Relaxed structures from a DFT study of the As vacancy at the extrinsic stacking fault on (111) in GaAs (F-43m)

They can include metastable forms, forms that only their symmetry keeps from distorting, and reference structures, such as a clean host or a free molecule. Many lattices were held, and may come from another functional. Learned potentials proposed many of the starting structures, and made any amorphous part.

A periodic cell with the fault and a point defect at one site (83 As and 84 Ga atoms, charge +1), relaxed in r2SCAN:
167
Lattice="12.0318 -6.9465 0 0 13.8931 0 0 0 22.9622" pbc="T T T"
Ga 4.335 -0.186 0.129
As 10.035 -3.478 2.436
As 0.024 0.039 2.402
As 8.031 0.006 2.443
As 12.03 -0.007 2.438
As 1.984 3.433 2.402
As 6.019 3.476 2.44
As 10.041 3.485 2.433
As 4.008 6.928 2.433
As 8.027 6.952 2.438
As 2.005 10.416 2.44
As 6.016 10.408 2.443
As 4.002 0.005 2.494
Ga 2.001 5.765 3.228
Ga 10.046 5.805 3.228
Ga 8.037 -4.628 3.262
Ga 6.046 -1.175 3.272
Ga 10.032 -1.171 3.262
Ga 0.005 2.313 3.305
Ga 8.031 2.327 3.254
Ga 4.002 2.352 3.263
Ga 6.022 5.791 3.26
Ga 4.006 9.249 3.254
Ga 0.002 9.258 3.26
Ga 1.97 12.726 3.263
As 12.023 -4.626 5.743
As 2.005 -1.155 5.713
As 6.019 -1.16 5.721
As 10.027 -1.157 5.714
As 4.008 2.314 5.713
As 8.026 2.32 5.707
As 2.005 5.773 5.692
As 6.018 5.789 5.711
As 10.04 5.797 5.692
As 0.001 9.259 5.711
As 4.009 9.255 5.707
As 8.021 9.26 5.714
Ga 8.029 -2.32 6.541
Ga 2.002 1.16 6.542
Ga 6.019 1.163 6.531
Ga 10.027 1.158 6.536
Ga 0.001 4.637 6.546
Ga 4.011 4.632 6.534
Ga 8.032 4.638 6.523
Ga 2.005 8.092 6.524
Ga 6.016 8.104 6.536
Ga 10.022 8.101 6.546
Ga 0 11.576 6.534
Ga 4.007 11.572 6.531
As 8.021 -2.317 9.008
As 2.005 1.157 9.009
As 6.016 1.158 9.001
As 10.024 1.159 9.004
As -0.001 4.635 9.012
As 4.008 4.633 9.003
As 8.022 4.633 8.996
As 12.028 4.631 9.003
As 2.003 8.101 8.996
As 6.014 8.104 9.005
As 10.022 8.102 9.011
As 4.009 11.576 9.001
Ga 12.028 -4.63 9.821
Ga 6.014 -1.158 9.82
Ga 10.024 -1.155 9.826
Ga 4.01 2.317 9.819
Ga 8.02 2.319 9.819
Ga 2.005 5.79 9.827
Ga 6.016 5.788 9.819
Ga 10.023 5.787 9.826
Ga -0.001 9.261 9.819
Ga 4.006 9.259 9.819
Ga 8.018 9.26 9.826
Ga 2.003 12.732 9.819
As 12.027 -4.629 12.277
As 6.014 -1.158 12.275
As 10.025 -1.154 12.28
As 4.009 2.318 12.274
As 8.019 2.318 12.275
As 12.029 2.317 12.276
As 2.002 5.793 12.281
As 6.013 5.79 12.276
As 10.021 5.788 12.281
As 4.006 9.261 12.275
As 8.017 9.261 12.28
As 2.001 12.735 12.274
Ga 10.021 -3.471 13.096
Ga 4.007 0.001 13.085
Ga 8.019 0.003 13.094
Ga 12.029 0.005 13.104
Ga 2.002 3.475 13.09
Ga 6.013 3.475 13.095
Ga 10.024 3.473 13.099
Ga 4.009 6.947 13.099
Ga 8.015 6.946 13.104
Ga 12.027 6.947 13.091
Ga 2.001 10.42 13.095
Ga 6.011 10.418 13.095
As 10.012 -3.465 15.571
As 4.01 0 15.561
As 8.022 0.003 15.567
As 12.028 0.012 15.579
As 2 3.483 15.567
As 6.018 3.48 15.572
As 10.02 3.476 15.574
As 8.009 6.944 15.579
As 12.02 6.946 15.567
As 4.005 6.951 15.573
As 2 10.415 15.572
As 6.013 10.417 15.568
Ga 12.022 -4.625 16.356
Ga 2.001 -1.156 16.356
Ga 6.019 -1.16 16.369
Ga 10.026 -1.15 16.396
Ga 4.008 2.319 16.356
Ga 8.019 2.314 16.394
Ga 12.023 2.328 16.405
Ga 2 5.8 16.394
Ga 6.001 5.791 16.405
Ga 10.015 5.789 16.394
Ga 4.01 9.265 16.394
Ga 8.014 9.259 16.396
As 11.974 -4.598 18.841
As 6.033 -1.168 18.827
As 4.041 2.341 18.845
As 1.999 12.696 18.845
As 10.025 -1.15 18.855
As 8.018 2.32 18.853
As 12.027 2.337 18.867
As 2 5.797 18.851
As 5.995 5.782 18.866
As 10.016 5.788 18.851
As 4.005 9.261 18.853
As 8.013 9.26 18.855
Ga 1.987 1.168 19.272
Ga 4.043 -2.313 19.646
Ga 6.029 1.129 19.646
Ga 8.031 -2.32 19.673
Ga 10.027 1.166 19.678
Ga 3.986 4.649 19.721
Ga 8.009 4.637 19.675
Ga 12.005 4.645 19.721
Ga 0 4.664 19.695
Ga 1.994 8.112 19.675
Ga 6.01 8.1 19.678
Ga 9.998 8.089 19.695
As 10.072 -5.768 22.138
As 7.997 -2.301 22.126
As 6.042 1.195 22.107
As 10.068 1.199 22.131
As 0.006 4.581 22.138
As 8.016 4.633 22.127
As 5.999 8.049 22.131
As 2.002 8.108 22.128
As 3.992 11.538 22.107
As 3.857 4.469 22.161
As 0.063 11.792 22.161
Ga 9.996 -3.455 22.934
Ga 0.285 0.39 22.908
Ga 1.81 3.029 22.909
Ga 10.081 3.562 22.946
Ga 3.961 6.855 22.946
Ga 8.063 0.016 22.957
Ga 5.975 3.513 22.953
Ga 0.02 6.919 22.952
Ga 8.054 6.944 22.952
Ga 1.952 10.437 22.954
Ga 6.022 10.376 22.957
